Relaxed point defects in CaSrCuH5 (Ama2)

Each is one defect in a periodic cell, named by the atoms that it adds and removes. Nearby atoms may have rearranged, and its site needn't be the most stable one. Unless it was free, the lattice is the bulk crystal's, which may come from another functional.

One H vacancy (Ca10Cu10H49Sr10, charge +1), loosely relaxed in r2SCAN+rVV10:
79
Lattice="6.9805 -6.3844 2.2464 6.9805 6.3844 2.2464 -6.9805 0 8.9855" pbc="T T T"
H 3.002 -1.957 1.402
H 3.986 2.04 1.39
H 1.755 0.303 1.766
Sr 5.221 -2.722 2.03
H 5.249 4.82 1.97
Cu 5.228 1.304 2.117
Cu 1.757 -1.256 2.153
Ca 6.988 -6.373 2.254
H 3.987 -4.359 3.622
H 6.487 -4.363 3.643
H 2.986 4.232 3.617
H 1.753 -1.346 3.712
H 8.757 -1.236 3.68
H 5.26 1.313 3.686
H 7.481 4.421 3.67
Sr 8.711 -3.583 4.108
H 5.315 -1.613 4.195
H 8.746 1.571 4.227
Sr 1.735 -3.713 4.305
Sr 5.218 3.665 4.287
Cu 5.228 -5.081 4.367
Ca -0.128 -0.124 4.405
Ca 3.618 -0.126 4.42
Ca 7.009 0.013 4.501
Ca 10.499 0.009 4.507
H 0.478 -1.993 5.84
H 3.009 -1.994 5.849
H 1.742 0.276 5.769
H -0.434 1.969 5.785
H 3.941 1.956 5.789
H 5.19 -5.063 5.936
H 7.493 -2.148 5.852
H 6.473 2.035 5.868
H -1.771 -0.231 6.088
H 5.272 -0.234 6.103
H 12.231 -0.236 6.146
H 8.74 0.128 6.125
H 1.732 -4.82 6.441
Cu 1.739 -1.214 6.517
H 5.158 4.764 6.452
Sr 5.254 -2.71 6.564
Cu 8.726 -1.421 6.592
Cu -1.704 1.304 6.575
Cu 5.212 1.307 6.589
Sr 1.76 2.714 6.677
H 4.004 -4.343 8.126
H 1.742 -1.207 8.095
H 8.703 -1.379 8.168
H -1.693 1.344 8.15
H 5.197 1.345 8.16
H 0.496 4.368 8.153
H 2.998 4.367 8.166
H -1.729 -1.55 8.705
H 5.235 -1.57 8.706
H 1.749 1.55 8.734
Sr 1.748 -3.645 8.757
Sr -1.731 3.697 8.809
Sr 5.237 3.678 8.819
Cu 1.742 5.096 8.877
Ca -3.478 0.018 8.971
Ca -0.006 0.017 9.021
Ca 3.505 0.018 9.014
Ca 6.972 0.006 8.978
Ca 10.428 -0.01 8.982
H 0.508 -2.055 10.442
H 2.993 -2.042 10.412
H -0.494 2.032 10.387
H 3.987 2.044 10.407
H 6.491 2.038 10.372
H 1.75 5.074 10.448
H -1.771 -0.23 10.629
H 5.248 -0.221 10.605
H 1.745 0.245 10.583
H 8.717 0.235 10.611
H 1.759 -4.819 10.914
Cu 1.753 -1.269 11.093
Cu 5.246 1.304 11.106
Sr 1.751 2.719 11.074
H 5.26 1.314 12.677

One H vacancy (Ca10Cu10H49Sr10, charge -1), loosely relaxed in r2SCAN+rVV10:
79
Lattice="6.9805 -6.3844 2.2464 6.9805 6.3844 2.2464 -6.9805 0 8.9855" pbc="T T T"
Ca 0.032 -0.008 0.037
H 2.958 -1.987 1.243
H 3.989 2.033 1.377
H 1.758 0.182 1.575
H 5.227 4.825 1.948
Sr 5.116 -2.668 2.091
Cu 5.238 1.313 2.116
Cu 1.757 -1.35 2.22
H 7.524 4.394 3.51
H 3.978 -4.39 3.638
H 6.483 -4.351 3.64
H 8.76 -1.345 3.693
H 5.248 1.336 3.687
H 5.297 -1.574 4.231
H 8.737 1.544 4.186
H 1.737 1.595 4.233
Sr 8.729 -3.728 4.326
Sr 1.749 -3.646 4.304
Sr 5.351 3.709 4.331
Cu 5.239 -5.084 4.37
Ca 0.036 -0.045 4.454
Ca 3.458 -0.041 4.453
Ca 6.993 -0.001 4.498
Ca 10.482 0.002 4.506
H 5.248 -5.064 5.94
H 0.487 -2.035 5.928
H 3.001 -2.031 5.939
H 7.491 -2.026 5.881
H 10.017 -2.026 5.921
H -0.497 2.041 5.896
H 3.993 2.029 5.86
H 6.501 1.987 5.89
H -1.752 -0.225 6.095
H 5.234 -0.234 6.119
H 12.224 -0.228 6.12
H 1.745 0.22 6.114
H 8.736 0.225 6.109
H 1.74 -4.81 6.444
Sr 1.757 2.693 6.542
H 5.184 4.81 6.472
Sr 5.248 -2.706 6.551
Cu 1.739 -1.299 6.627
Cu 8.739 -1.301 6.608
Cu -1.753 1.3 6.603
Cu 5.223 1.3 6.603
H 3.977 -4.347 8.127
H 0.486 4.367 8.094
H 2.991 4.364 8.104
H 1.726 -1.32 8.204
H 8.711 -1.327 8.178
H -1.762 1.319 8.177
H 5.209 1.331 8.175
H -1.723 -1.566 8.69
H 5.231 -1.564 8.689
H 1.746 1.566 8.691
Sr 1.723 -3.694 8.791
Sr -1.743 3.684 8.793
Sr 5.221 3.686 8.792
Cu 1.738 5.091 8.827
Ca -3.515 -0.014 9.01
Ca -0.008 0.007 8.989
Ca 3.477 0.001 8.978
Ca 6.978 0.017 8.954
Ca 10.461 0.013 8.967
H -0.493 2.029 10.349
H 6.477 2.015 10.332
H 0.459 -2.033 10.418
H 2.987 -2.028 10.359
H 3.978 2.03 10.369
H 1.74 5.069 10.387
H 8.714 0.222 10.541
H -1.739 -0.217 10.604
H 5.226 -0.223 10.582
H 1.74 0.22 10.599
H 1.756 -4.82 10.915
Cu 1.736 -1.306 11.106
Cu 5.232 1.303 11.095
Sr 1.738 2.724 11.055
H 5.257 1.334 12.668

One Sr vacancy (Ca10Cu10H50Sr9, charge -2), loosely relaxed in r2SCAN+rVV10:
79
Lattice="6.9805 -6.3844 2.2464 6.9805 6.3844 2.2464 -6.9805 0 8.9855" pbc="T T T"
Ca 0.043 0.078 0.11
H 3.041 -2.112 1.453
H 4.03 2.027 1.521
H 1.751 0.152 1.674
H 5.294 4.85 1.967
Sr 5.347 -2.731 2.107
Cu 1.765 -1.372 2.121
Cu 5.33 1.293 2.103
H 3.943 -4.368 3.599
H 6.481 -4.34 3.739
H 8.74 -1.395 3.662
H 1.754 -1.349 3.695
H 5.381 1.281 3.681
H 7.481 4.264 3.691
H 5.193 -1.55 4.193
H 8.727 1.512 4.191
Sr 5.174 3.633 4.239
Cu 5.186 -5.063 4.345
Sr 1.727 -3.702 4.301
H 1.751 1.575 4.313
Ca 0.034 0.089 4.356
Ca 3.461 0.092 4.38
Ca 7.019 -0.085 4.524
Ca 10.44 -0.064 4.537
H 0.487 -2.034 5.838
H -0.51 2.033 5.837
H 5.141 -5.066 5.92
H 2.994 -2.042 5.863
H 6.476 2.03 5.876
H 3.97 2.058 5.864
H -1.715 -0.216 6.047
H 7.381 -1.809 6.095
H 10.033 -1.815 6.092
H 5.154 -0.206 6.081
H 1.736 0.215 6.11
H 8.712 0.297 6.143
H 12.216 -0.23 6.153
H 1.716 -4.805 6.445
H 5.249 4.805 6.407
Sr 5.266 -2.717 6.485
Sr 1.697 2.727 6.483
Cu 1.733 -1.312 6.57
Cu -1.749 1.302 6.581
Cu 5.213 1.318 6.588
Cu 8.708 -1.194 6.723
H 3.981 -4.364 8.089
H 1.723 -1.361 8.139
H 2.986 4.348 8.112
H -1.761 1.328 8.155
H 5.221 1.34 8.161
H 0.446 4.337 8.163
H 8.703 -1.276 8.286
H 1.764 1.571 8.638
H 5.221 -1.585 8.652
H -1.77 -1.548 8.682
Sr 1.767 -3.711 8.775
Sr -1.833 3.669 8.839
Sr 5.234 3.713 8.773
Ca 0.012 0.004 8.947
Ca 3.477 -0.024 8.92
Cu 1.725 5.07 8.858
Ca 6.953 -0.015 8.965
Ca 10.459 -0.009 8.961
Ca -3.521 0.074 9.101
H 0.512 -1.988 10.26
H 3 -1.991 10.254
H -0.434 2.017 10.312
H 3.988 2.035 10.323
H 6.474 2.029 10.354
H 1.763 5.055 10.436
H 1.77 0.219 10.514
H 8.703 0.192 10.523
H -1.67 -0.246 10.613
H 5.202 -0.223 10.557
H 1.753 -4.965 10.747
Sr 1.762 2.674 11.048
Cu 1.76 -1.303 11.078
Cu 5.218 1.301 11.086
H 5.212 1.304 12.659

One Sr vacancy (Ca10Cu10H50Sr9, charge -1, atomic moments summing to 0.6 μB), loosely relaxed in r2SCAN+rVV10:
79
Lattice="6.9805 -6.3844 2.2464 6.9805 6.3844 2.2464 -6.9805 0 8.9855" pbc="T T T"
Ca 0.073 0.077 0.1
H 3.035 -2.115 1.449
H 4.005 2.022 1.49
H 1.772 0.162 1.678
H 5.277 4.842 1.959
Sr 5.322 -2.735 2.111
Cu 1.768 -1.364 2.114
Cu 5.296 1.306 2.097
H 3.931 -4.412 3.545
H 1.743 -1.344 3.688
H 5.308 1.328 3.671
H 7.488 4.277 3.672
H 6.483 -4.318 3.773
H 8.733 -1.449 3.79
H 5.217 -1.55 4.195
H 8.72 1.535 4.17
Sr 5.204 3.656 4.232
Cu 5.179 -5.064 4.327
Sr 1.739 -3.683 4.254
Ca 0.028 0.102 4.326
H 1.731 1.692 4.311
Ca 6.96 -0.003 4.414
Ca 10.501 0.015 4.396
Ca 3.437 0.102 4.353
H 0.499 -2.07 5.841
H -0.509 2.049 5.806
H 3.957 2.093 5.819
H 5.105 -5.074 5.9
H 2.985 -2.082 5.873
H 8.726 0.248 5.874
H 6.474 1.989 5.87
H -1.704 -0.222 6.025
H 5.119 -0.193 6.02
H 1.732 0.19 6.049
H 12.243 -0.218 6.104
H 5.27 4.801 6.392
Sr 5.235 -2.725 6.455
H 10.224 -1.358 6.464
Cu 1.733 -1.322 6.57
H 7.165 -1.269 6.557
Cu -1.726 1.297 6.567
Cu 5.165 1.319 6.565
Sr 1.718 2.59 6.603
Cu 8.712 -1.111 6.692
Ca 3.512 6.333 6.722
H 3.979 -4.387 8.088
H 1.722 -1.354 8.148
H -1.712 1.296 8.143
H 5.163 1.309 8.139
H 0.448 4.286 8.129
H 3 4.305 8.086
H 8.723 -1.44 8.233
H 8.702 1.43 8.555
Sr 1.737 -3.726 8.747
H -1.754 -1.567 8.695
H 5.191 -1.608 8.65
H 1.752 1.503 8.718
Sr -1.83 3.641 8.85
Sr 5.26 3.688 8.771
Cu 1.729 5.035 8.794
Ca 6.915 -0.051 8.945
Ca 3.458 -0.051 8.99
Ca 0.018 -0.041 9.014
Ca -3.508 0.059 9.086
H 0.517 -2.022 10.336
H 2.996 -2.028 10.326
H -0.436 2 10.338
H 6.494 1.99 10.273
H 3.993 2.02 10.354
H 1.772 5.05 10.376
H 8.693 0.16 10.469
H 5.209 -0.244 10.584
H 1.78 -4.982 10.716
H -1.677 -0.249 10.662
H 1.773 0.184 10.674
Sr 1.774 2.69 11.041
Cu 5.256 1.3 11.06
Cu 1.762 -1.368 11.174
H 5.316 1.325 12.632

One Ca vacancy (Ca9Cu10H50Sr10, charge -2), loosely relaxed in r2SCAN+rVV10:
79
Lattice="6.9805 -6.3844 2.2464 6.9805 6.3844 2.2464 -6.9805 0 8.9855" pbc="T T T"
H 3.108 -1.95 1.443
H 4.038 1.804 1.474
H 1.733 0.206 1.557
Sr 5.318 -2.712 2.092
Cu 1.804 -1.292 2.129
Cu 5.337 1.231 2.166
H 3.962 -4.311 3.645
H 8.77 -1.305 3.643
H 1.831 -1.282 3.715
H 5.261 1.29 3.73
H 6.457 -4.08 3.916
H 7.662 4 3.996
H 5.209 -1.54 4.221
H 1.774 1.545 4.165
H 8.686 1.474 4.24
Sr 5.294 3.694 4.237
Cu 5.223 -5.046 4.346
Sr 8.881 -3.678 4.287
H 11.304 -2.053 4.279
Ca 0.003 0.014 4.374
H 2.893 4.096 4.394
Ca 3.509 0.004 4.51
Ca 7.005 -0.027 4.489
Ca 10.523 0.049 4.462
H 7.498 -2.026 5.742
H 0.436 -2.023 5.849
H -0.47 2.006 5.772
H 6.502 1.967 5.77
H 5.167 -5.066 5.929
H 2.997 -2.06 5.921
H -1.812 -0.178 5.938
H 4.001 2.003 5.954
H 5.214 -0.233 6.137
H 12.141 -0.198 6.101
H 1.733 0.201 6.071
H 8.849 0.171 6.128
Sr 1.734 2.718 6.448
H 5.321 4.815 6.364
H 1.663 -4.826 6.49
Sr 5.298 -2.699 6.529
Cu -1.73 1.31 6.532
Sr 8.65 2.709 6.502
Cu 1.704 -1.329 6.574
Cu 5.3 1.304 6.616
Cu 8.599 -1.308 6.661
H 3.019 4.389 7.626
H 4.027 -4.218 8.136
H 1.7 -1.344 8.146
H -1.683 1.27 8.117
H 8.266 -1.268 8.205
H 5.441 1.365 8.18
H -0.594 -4.317 8.448
H 0.515 4.329 8.452
H 1.718 1.549 8.583
H -1.631 -1.529 8.691
Sr 1.772 -3.683 8.84
H 5.272 -1.537 8.764
Ca 3.48 0.017 8.844
Ca 10.406 -0.04 8.762
Sr -1.948 3.574 8.844
Sr 5.082 3.786 8.762
Cu 1.987 4.977 8.77
Ca -3.482 -0.021 9.017
Ca 0.031 0.018 8.97
Ca 6.914 0.035 9.345
H 3.903 1.993 9.909
H 2.846 4.577 10.047
H 3 -1.878 10.202
H 0.535 -2.052 10.348
H 1.759 0.254 10.519
H -0.45 2.095 10.492
H -1.566 -0.282 10.646
H 8.85 0.182 10.747
H 5.034 -0.178 10.863
H 2.586 -4.36 10.951
Cu 4.931 1.428 11.035
Cu 1.752 -1.261 11.057
Sr 1.888 2.664 11.117
H 4.134 1.882 12.328

One Ca vacancy (Ca9Cu10H50Sr10, charge -1, atomic moments summing to 0.6 μB), loosely relaxed in r2SCAN+rVV10:
79
Lattice="6.9805 -6.3844 2.2464 6.9805 6.3844 2.2464 -6.9805 0 8.9855" pbc="T T T"
H 3.017 -1.955 1.301
H 4.058 1.832 1.405
Sr 5.336 -2.719 2.053
H 2.3 0.157 2.112
Cu 5.34 1.249 2.143
Cu 1.849 -1.349 2.203
H 4.01 -4.352 3.606
H 8.77 -1.262 3.602
H 5.242 1.308 3.706
H 1.667 -1.3 3.777
H 6.489 -4.036 3.971
H 5.161 -1.528 4.17
H 8.679 1.484 4.224
H 1.728 1.569 4.174
H 7.783 3.883 4.189
Cu 5.293 -5.077 4.307
Sr 8.93 -3.584 4.315
H 11.265 -2.068 4.302
Sr 5.278 3.687 4.265
Ca 10.538 0.071 4.423
H 2.898 4.109 4.435
Ca 3.489 0.046 4.494
Ca 6.994 -0.026 4.465
Ca -0.062 0.06 4.453
H 7.506 -1.989 5.743
H 6.496 1.973 5.748
H 0.418 -2.053 5.847
H -0.495 2.021 5.783
H 5.136 -5.089 5.891
H 3.003 -2.085 5.855
H -1.835 -0.172 5.99
H 12.303 -0.2 5.999
H 3.991 2.017 5.964
H 5.189 -0.232 6.108
H 1.721 0.206 6.085
H 8.877 0.174 6.088
H 5.298 4.846 6.37
H 1.651 -4.843 6.521
Sr 5.298 -2.693 6.504
Cu 1.717 -1.349 6.497
Cu -1.765 1.337 6.537
Sr 1.715 2.745 6.452
Cu 5.298 1.298 6.594
Sr 8.645 2.608 6.563
Cu 8.616 -1.277 6.664
H 3.001 4.387 7.656
H 3.998 -4.222 8.113
H 1.718 -1.368 8.076
H -1.699 1.315 8.116
H 8.259 -1.245 8.203
H 5.468 1.361 8.158
H 1.864 -6.205 8.52
H -0.617 -4.296 8.456
H 0.507 4.333 8.463
H 1.712 1.549 8.559
H -1.646 -1.526 8.667
Sr 5.08 3.765 8.749
H 5.276 -1.533 8.762
Ca 3.484 0.002 8.8
Ca 10.383 -0.037 8.814
Cu 1.971 4.975 8.795
Sr 1.747 -3.696 8.851
Ca 0.028 0.014 8.918
Sr -1.895 3.623 8.854
Ca -3.444 0.004 8.971
Ca 6.904 0.032 9.36
H 3.895 1.964 9.871
H 2.8 4.581 10.086
H 3.004 -1.922 10.198
H 0.529 -2.027 10.319
H 1.765 0.241 10.438
H -0.451 2.114 10.474
H -1.6 -0.266 10.61
H 5.025 -0.168 10.927
H 2.371 -4.481 11.011
Cu 1.763 -1.252 11.015
Cu 4.912 1.442 11.023
Sr 1.882 2.585 11.046
H 4.066 1.937 12.274

One Cu vacancy (Ca10Cu9H50Sr10, charge -1), loosely relaxed in r2SCAN+rVV10:
79
Lattice="6.9805 -6.3844 2.2464 6.9805 6.3844 2.2464 -6.9805 0 8.9855" pbc="T T T"
Ca 0.061 -0.086 0.181
H 3.171 -2.151 1.213
H 4.002 2.053 1.423
H 1.751 0.325 1.688
H 5.134 4.841 1.943
Sr 5.274 -2.751 2.005
Cu 5.242 1.293 2.12
H 7.301 4.234 3.449
H 3.973 -4.344 3.647
H 6.474 -4.354 3.655
H 1.733 -1.264 3.732
H 8.713 -1.31 3.688
H 5.224 1.296 3.693
Sr 1.726 -3.564 4.223
H 5.219 -1.587 4.184
H 1.745 1.596 4.224
H 8.713 1.574 4.216
Sr 8.713 -3.689 4.291
Sr 5.183 3.656 4.266
Cu 5.219 -5.075 4.373
Ca 3.434 -0.028 4.447
Ca 0.046 -0.022 4.457
Ca 6.971 0.014 4.495
Ca 10.46 0.036 4.489
H 5.259 -5.054 5.944
H 0.484 -2.027 5.949
H 3 -2.02 5.931
H 7.457 -2.012 5.876
H 9.956 -2.006 5.852
H -0.496 2.038 5.911
H 3.968 2.016 5.863
H 6.478 2.031 5.878
H -1.732 -0.216 6.059
H 5.222 -0.224 6.099
H 1.74 0.23 6.139
H 8.706 0.238 6.119
H 12.176 -0.232 6.158
H 1.76 -4.787 6.383
H 5.261 4.795 6.431
Sr 5.235 -2.702 6.544
Cu 8.714 -1.297 6.6
Cu -1.759 1.299 6.61
Cu 5.217 1.307 6.6
Sr 1.76 2.696 6.562
Cu 1.744 -1.295 6.658
H 3.987 -4.356 8.089
H 0.498 4.36 8.112
H 3.002 4.367 8.107
H 1.758 -1.323 8.229
H 8.733 -1.338 8.169
H -1.832 1.295 8.185
H 5.221 1.342 8.172
H 5.241 -1.564 8.682
H -1.643 -1.541 8.682
H 1.756 1.586 8.704
Sr 1.747 -3.711 8.794
Sr -1.725 3.689 8.811
Sr 5.219 3.695 8.818
Cu 1.747 5.097 8.84
Ca 6.993 0.024 8.941
Ca 10.482 0.01 8.944
Ca 0.003 0.027 8.985
Ca 3.492 0.022 8.999
Ca -3.549 -0.093 9.162
H 6.502 2.03 10.347
H 0.517 -2.02 10.358
H 3.013 -2.014 10.387
H -0.486 2.006 10.369
H 4.002 2.007 10.41
H 1.749 5.076 10.413
H 5.262 -0.234 10.546
H 8.736 0.22 10.525
H -1.726 -0.246 10.638
H 1.753 0.236 10.603
H 1.746 -4.83 10.916
Cu 1.748 -1.292 11.104
Cu 5.277 1.277 11.099
Sr 1.763 2.746 11.112
H 5.329 1.25 12.675

One interstitial H atom (Ca10Cu10H51Sr10, charge +1), loosely relaxed in r2SCAN+rVV10:
81
Lattice="6.9805 -6.3844 2.2464 6.9805 6.3844 2.2464 -6.9805 0 8.9855" pbc="T T T"
H 3 -2.018 1.433
H 4.004 2.039 1.395
H 1.735 0.227 1.614
H 5.234 4.813 1.968
Sr 5.232 -2.698 2.088
Cu 1.739 -1.291 2.136
Cu 5.274 1.305 2.096
H 6.489 -4.354 3.628
H 8.716 -1.234 3.632
H 3.984 -4.343 3.671
H 1.738 -1.318 3.707
H 5.283 1.338 3.671
H 7.474 4.366 3.659
H 1.756 1.553 4.144
H 5.245 -1.558 4.222
Sr 1.748 -3.671 4.344
Sr 8.717 -3.657 4.27
H 8.724 1.531 4.29
Sr 5.254 3.694 4.32
Cu 5.243 -5.08 4.37
Ca 0.003 0.011 4.495
Ca 3.497 0.01 4.469
Ca 6.969 0.005 4.54
Ca 10.48 0.009 4.534
H 5.258 -5.062 5.942
H 9.966 -2.056 5.943
H 0.49 -1.97 5.936
H 2.993 -1.966 5.896
H -0.502 2.024 5.895
H 3.984 2.041 5.879
H 6.483 2.028 5.902
H 7.486 -2.069 5.972
H -1.744 -0.231 6.143
H 5.201 -0.227 6.14
H 12.231 -0.224 6.12
H 8.721 0.249 6.091
H 1.749 0.294 6.193
Sr 1.729 2.81 6.264
H 1.759 -4.801 6.491
Sr 5.22 -2.718 6.536
H 5.248 4.827 6.465
Cu 8.728 -1.257 6.601
Cu 1.755 -1.248 6.642
Cu -1.757 1.304 6.62
Cu 5.221 1.306 6.617
Ca 3.505 -6.358 6.747
H 0.51 4.309 8.004
H 2.987 4.314 8.009
H 3.981 -4.353 8.129
H 1.757 -1.313 8.204
H 8.748 -1.211 8.171
H -1.784 1.323 8.19
H 5.244 1.324 8.187
H -1.809 -1.603 8.699
H 5.291 -1.591 8.693
H 1.748 1.931 8.742
H 1.736 2.756 8.732
Sr 1.739 -3.692 8.799
Sr -1.715 3.681 8.804
Sr 5.208 3.673 8.785
Cu 1.744 4.95 8.815
Ca -0.109 -0.097 8.926
Ca 3.593 -0.098 8.945
Ca -3.532 -0.012 8.982
Ca 7.006 0.029 8.993
H 0.481 -1.992 10.347
H 1.741 0.264 10.34
H -0.436 1.985 10.316
H 3.938 1.975 10.325
H 3.011 -1.994 10.369
H 6.47 2.044 10.379
H 1.728 4.938 10.389
H -1.773 -0.228 10.59
H 5.276 -0.228 10.607
H 8.731 0.141 10.662
H 1.732 -4.821 10.93
Cu 1.737 -1.227 11.042
Cu 5.212 1.31 11.095
Sr 1.752 2.664 11.257
H 5.198 1.337 12.667
Ca 6.975 -0.002 13.468

One interstitial H atom (Ca10Cu10H51Sr10, charge -1), loosely relaxed in r2SCAN+rVV10:
81
Lattice="6.9805 -6.3844 2.2464 6.9805 6.3844 2.2464 -6.9805 0 8.9855" pbc="T T T"
H 2.998 -1.978 1.27
H 3.97 2.018 1.312
H 1.721 0.257 1.598
Sr 5.185 -2.67 2.045
H 5.184 4.832 2.011
Cu 1.794 -1.27 2.092
Cu 5.225 1.323 2.069
Ca 6.9 -6.336 2.331
H 6.462 -4.325 3.64
H 5.235 1.384 3.64
H 1.927 -1.274 3.669
H 8.744 -1.319 3.683
H 7.467 4.347 3.734
H 3.924 -4.305 3.805
H 5.26 -1.551 4.172
H 1.838 1.592 4.207
H 8.743 1.605 4.171
Sr 8.744 -3.673 4.3
Sr 1.536 -3.561 4.317
Cu 5.234 -5.034 4.421
Ca 6.991 0.02 4.424
Ca 0.135 0.029 4.523
Ca 3.553 0.01 4.522
Ca 10.43 0.031 4.541
Sr 5.212 3.691 4.503
H 7.451 -2.019 5.764
H 6.488 1.858 5.796
H 3.034 -2.014 5.92
H 9.945 -2.004 5.934
H -1.785 -0.196 5.872
H 4.007 1.852 5.891
H -0.434 2.046 5.946
H 5.349 -5.037 5.984
H 5.295 -0.302 6.094
H 8.705 0.264 6.111
H 12.132 -0.202 6.24
H 1.822 0.257 6.151
H 0.533 -2.02 6.303
H 1.653 -4.789 6.439
Cu -1.763 1.296 6.532
H 3.944 4.322 6.509
H 6.425 4.326 6.472
Sr 5.274 -2.675 6.581
Cu 8.627 -1.274 6.573
Cu 5.283 1.2 6.63
Sr 1.906 2.8 6.605
Cu 1.862 -1.246 6.702
H 3.974 -4.327 8.064
H 8.532 -1.285 8.148
H -1.799 1.275 8.109
H 0.465 4.399 8.128
H 5.278 1.324 8.187
H 1.891 -1.271 8.271
H -1.748 -1.549 8.616
Sr 5.187 3.732 8.64
H 5.221 -1.553 8.745
H 1.73 1.551 8.68
Sr 1.725 -3.652 8.771
Ca 10.391 0.097 8.795
Sr -1.746 3.668 8.805
Ca -3.549 -0.007 8.909
Ca 0.009 0.001 8.921
H 2.824 3.998 8.867
Cu 1.673 5.104 8.929
Ca 3.505 0.05 9.045
Ca 6.951 0.011 9.069
H -0.492 2.013 10.296
H 0.47 -2.019 10.378
H 2.994 -2.038 10.403
H 3.971 2.021 10.39
H 6.48 2.014 10.422
H 1.498 5.174 10.496
H -1.761 -0.21 10.557
H 1.704 0.232 10.604
H 8.844 0.177 10.56
H 5.215 -0.222 10.678
H 1.698 -4.793 10.916
Sr 1.734 2.76 10.979
Cu 1.73 -1.298 11.097
Cu 5.212 1.323 11.137
H 5.17 1.353 12.713

One interstitial Sr atom (Ca10Cu10H50Sr11, charge +2), loosely relaxed in r2SCAN+rVV10:
81
Lattice="6.9805 -6.3844 2.2464 6.9805 6.3844 2.2464 -6.9805 0 8.9855" pbc="T T T"
H 2.834 -1.663 1.043
H 4.077 2.399 1.699
H 0.795 -0.228 1.929
Sr 5.105 -2.622 1.996
Cu 1.47 -1.679 2.022
Ca 2.917 0.491 1.998
Cu 5.412 1.393 2.03
H 5.276 4.868 1.963
H 2.344 -1.303 3.4
H 6.464 -4.31 3.484
H 4.004 -4.264 3.57
H 8.759 -1.022 3.619
H 5.124 1.124 3.564
H 2.033 1.395 3.833
Sr 8.495 -3.233 4.178
H 5.361 -1.53 4.218
H 8.892 1.495 4.169
H 7.635 3.399 4.213
Sr 5.199 3.654 4.215
Cu 5.245 -4.987 4.301
Sr 1.809 -3.701 4.293
Ca 0.05 -0.057 4.268
Ca 10.529 0.045 4.504
Ca 7.053 0.141 4.537
Ca 3.631 -0.096 4.924
H -0.341 1.986 5.548
H 0.558 -1.993 5.665
H 9.961 -1.991 5.795
H 5.285 -5.026 5.864
H 7.46 -1.899 5.945
H 3.02 -2.06 6.013
H 4.032 1.989 5.952
H 6.52 2.079 5.955
H -1.686 -0.227 6.101
H 12.195 -0.162 6.104
H 1.684 0.215 6.065
H 8.805 0.268 6.179
H 5.432 -0.242 6.253
Cu -1.527 1.366 6.422
H 5.237 4.816 6.358
H 1.765 -4.799 6.476
Sr 1.759 2.69 6.52
Sr 5.285 -2.716 6.57
Cu 1.684 -1.322 6.581
Cu 8.783 -1.269 6.611
Cu 5.326 1.316 6.654
H 0.44 4.332 7.785
Sr -3.359 -0.238 8.029
H -1.484 1.476 7.999
H 1.669 -1.343 8.147
H 3.998 -4.466 8.185
H 8.844 -1.347 8.173
H 5.257 1.277 8.21
H 3.048 4.423 8.406
H -1.484 -1.675 8.566
H 1.805 1.559 8.625
Sr 5.402 3.584 8.646
H 5.198 -1.589 8.697
Cu 1.531 4.978 8.735
Sr 1.74 -3.651 8.79
Ca 10.519 0.037 8.829
Sr -1.682 3.766 8.808
Ca 7.002 -0.008 8.896
Ca 0.04 0.064 8.858
Ca 3.519 -0.013 8.963
H -4.994 1.338 9.046
H 4.051 2.078 10.246
H -1.975 -0.033 10.261
H -0.37 2.046 10.258
H 6.554 1.993 10.319
H 1.259 4.848 10.29
H 2.994 -2.046 10.438
H 1.705 0.208 10.399
H 5.28 -0.193 10.603
H 0.533 -2.272 10.735
H 8.76 0.187 10.721
Cu 1.731 -1.234 11.027
Cu 5.254 1.354 11.035
Sr 1.822 2.583 11.001
H 5.18 1.447 12.599
Ca 6.868 0.098 13.34

One interstitial Sr atom (Ca10Cu10H50Sr11, charge +1, atomic moments summing to 0.3 μB), loosely relaxed in r2SCAN+rVV10:
81
Lattice="6.9805 -6.3844 2.2464 6.9805 6.3844 2.2464 -6.9805 0 8.9855" pbc="T T T"
H 2.819 -1.676 1.039
H 4.084 2.405 1.715
H 0.795 -0.209 1.941
Sr 5.099 -2.58 2.017
Cu 1.445 -1.669 2.038
Ca 2.921 0.482 2.038
Cu 5.433 1.409 2.031
H 5.274 4.877 1.964
H 2.342 -1.312 3.409
H 6.454 -4.319 3.469
H 3.996 -4.265 3.581
H 8.778 -1.023 3.625
H 5.139 1.129 3.562
H 2.01 1.394 3.858
Sr 8.464 -3.234 4.179
H 5.397 -1.541 4.232
H 8.906 1.498 4.159
H 7.633 3.392 4.157
Sr 5.21 3.65 4.23
Cu 5.241 -4.985 4.304
Sr 1.79 -3.695 4.264
Ca 0.049 -0.075 4.281
Ca 7.055 0.136 4.517
Ca 10.534 0.053 4.505
Ca 3.628 -0.105 4.912
H -0.35 1.98 5.554
H 0.555 -2 5.686
H 9.959 -1.996 5.806
H 5.298 -5.026 5.866
H 6.516 2.063 5.918
H 3.014 -2.063 6.012
H 7.457 -1.9 5.973
H 4.031 1.977 5.95
H -1.717 -0.218 6.105
H 12.191 -0.161 6.109
H 1.677 0.213 6.07
H 8.803 0.271 6.166
H 5.429 -0.246 6.252
Cu -1.549 1.376 6.426
H 5.203 4.809 6.372
H 1.765 -4.799 6.46
Sr 1.758 2.694 6.506
Sr 5.274 -2.712 6.564
Cu 1.688 -1.32 6.597
Cu 8.783 -1.259 6.614
Cu 5.334 1.312 6.651
H 0.442 4.335 7.779
H -1.538 1.468 8.005
H 4 -4.439 8.135
Sr -3.372 -0.255 8.059
H 1.694 -1.334 8.162
H 8.839 -1.329 8.176
H 5.271 1.285 8.207
H 3.041 4.413 8.393
H -1.472 -1.674 8.577
H 1.833 1.554 8.604
H 5.219 -1.59 8.697
Sr 5.395 3.597 8.669
Cu 1.533 4.979 8.729
Sr 1.747 -3.643 8.776
Ca 10.518 0.048 8.836
Ca 0.046 0.077 8.84
Sr -1.67 3.758 8.817
Ca 7.006 -0.005 8.896
Ca 3.531 -0.018 8.962
H -4.995 1.336 9.058
H -0.353 2.028 10.198
H 4.045 2.034 10.223
H -1.968 -0.025 10.272
H 6.56 1.979 10.312
H 1.246 4.851 10.283
H 3.009 -2.038 10.442
H 1.712 0.203 10.39
H 5.293 -0.202 10.612
H 0.544 -2.277 10.744
H 8.764 0.19 10.716
Cu 1.74 -1.234 11.033
Cu 5.258 1.348 11.036
Sr 1.819 2.576 10.987
H 5.187 1.465 12.599
Ca 6.869 0.1 13.356
